Relaxed crystal structures

CsLiMnSe2 (I-4m2), relaxed in r2SCAN+rVV10:
{"group": "I-4m2", "cell": {"a": 4.266, "c": 14.463}, "sites": [["Cs", "2a", 0, 0, 0], ["Mn", "2c", 0, 0.5, 0.25], ["Li", "2d", 0, 0.5, 0.75], ["Se", "4e", 0, 0, 0.3463]]}

Cs2SrMn4As4 (I4/mmm), relaxed in r2SCAN+rVV10:
{"group": "I4/mmm", "cell": {"a": 4.2, "c": 31.201}, "sites": [["Sr", "2a", 0, 0, 0], ["As", "4e", 0, 0, 0.4446], ["Mn", "8g", 0, 0.5, 0.102], ["As", "4e", 0, 0, 0.1485], ["Cs", "4e", 0, 0, 0.2941]]}

Cs2TcMnAs2 (Pccm), relaxed in r2SCAN+rVV10:
{"group": "Pccm", "cell": {"a": 5.906, "b": 9.432, "c": 5.942}, "sites": [["Mn", "2e", 0, 0, 0.25], ["Tc", "2f", 0.5, 0, 0.25], ["As", "4q", 0.2642, 0.1523, 0], ["Cs", "4q", 0.2435, 0.6525, 0]]}

Cs2MnZnAs2 (Pccm), relaxed in r2SCAN+rVV10:
{"group": "Pccm", "cell": {"a": 6.195, "b": 8.698, "c": 6.209}, "sites": [["Mn", "2e", 0, 0, 0.25], ["Zn", "2f", 0.5, 0, 0.25], ["As", "4q", 0.2517, 0.1602, 0], ["Cs", "4q", 0.2531, 0.6482, 0]]}

CsVMnAs2 (Cccm), relaxed in r2SCAN+rVV10:
{"group": "Cccm", "cell": {"a": 5.829, "b": 15.015, "c": 5.931}, "sites": [["Mn", "4a", 0, 0, 0.25], ["V", "4b", 0, 0.5, 0.25], ["As", "8l", 0.2617, 0.094, 0], ["Cs", "4f", 0.25, 0.75, 0]]}

Cs2MnFe2Se4 (Ibam), relaxed in r2SCAN:
{"group": "Ibam", "cell": {"a": 5.771, "b": 11.923, "c": 14.748}, "sites": [["Cs", "8j", 0.2375, 0.1221, 0], ["Mn", "4b", 0.5, 0, 0.25], ["Fe", "8g", 0, 0.244, 0.25], ["Se", "16k", 0.2367, 0.3682, 0.1546]]}

CsNaMn2As2 (P4mm), relaxed in r2SCAN+rVV10:
{"group": "P4mm", "cell": {"a": 4.233, "c": 8.732}, "sites": [["Mn", "2c", 0.5, 0, 0], ["As", "1a", 0, 0, 0.1615], ["As", "1b", 0.5, 0.5, 0.8249], ["Cs", "1b", 0.5, 0.5, 0.3838], ["Na", "1a", 0, 0, 0.7396]]}

CsNaMn2As2 (P4/nmm), relaxed in r2SCAN+rVV10:
{"group": "P4/nmm", "origin": 2, "cell": {"a": 4.382, "c": 15.424}, "sites": [["Mn", "4f", 0.75, 0.25, 0.2144], ["As", "2c", 0.25, 0.25, 0.8746], ["As", "2c", 0.25, 0.25, 0.3053], ["Na", "2a", 0.75, 0.25, 0], ["Cs", "2c", 0.25, 0.25, 0.5835]]}

CsNaMn2As2 (P4/nmm), relaxed in r2SCAN+rVV10:
{"group": "P4/nmm", "origin": 2, "cell": {"a": 4.23, "c": 17.34}, "sites": [["Mn", "2a", 0.75, 0.25, 0], ["Mn", "2b", 0.75, 0.25, 0.5], ["As", "2c", 0.25, 0.25, 0.0828], ["As", "2c", 0.25, 0.25, 0.5858], ["Cs", "2c", 0.25, 0.25, 0.8106], ["Na", "2c", 0.25, 0.25, 0.3631]]}
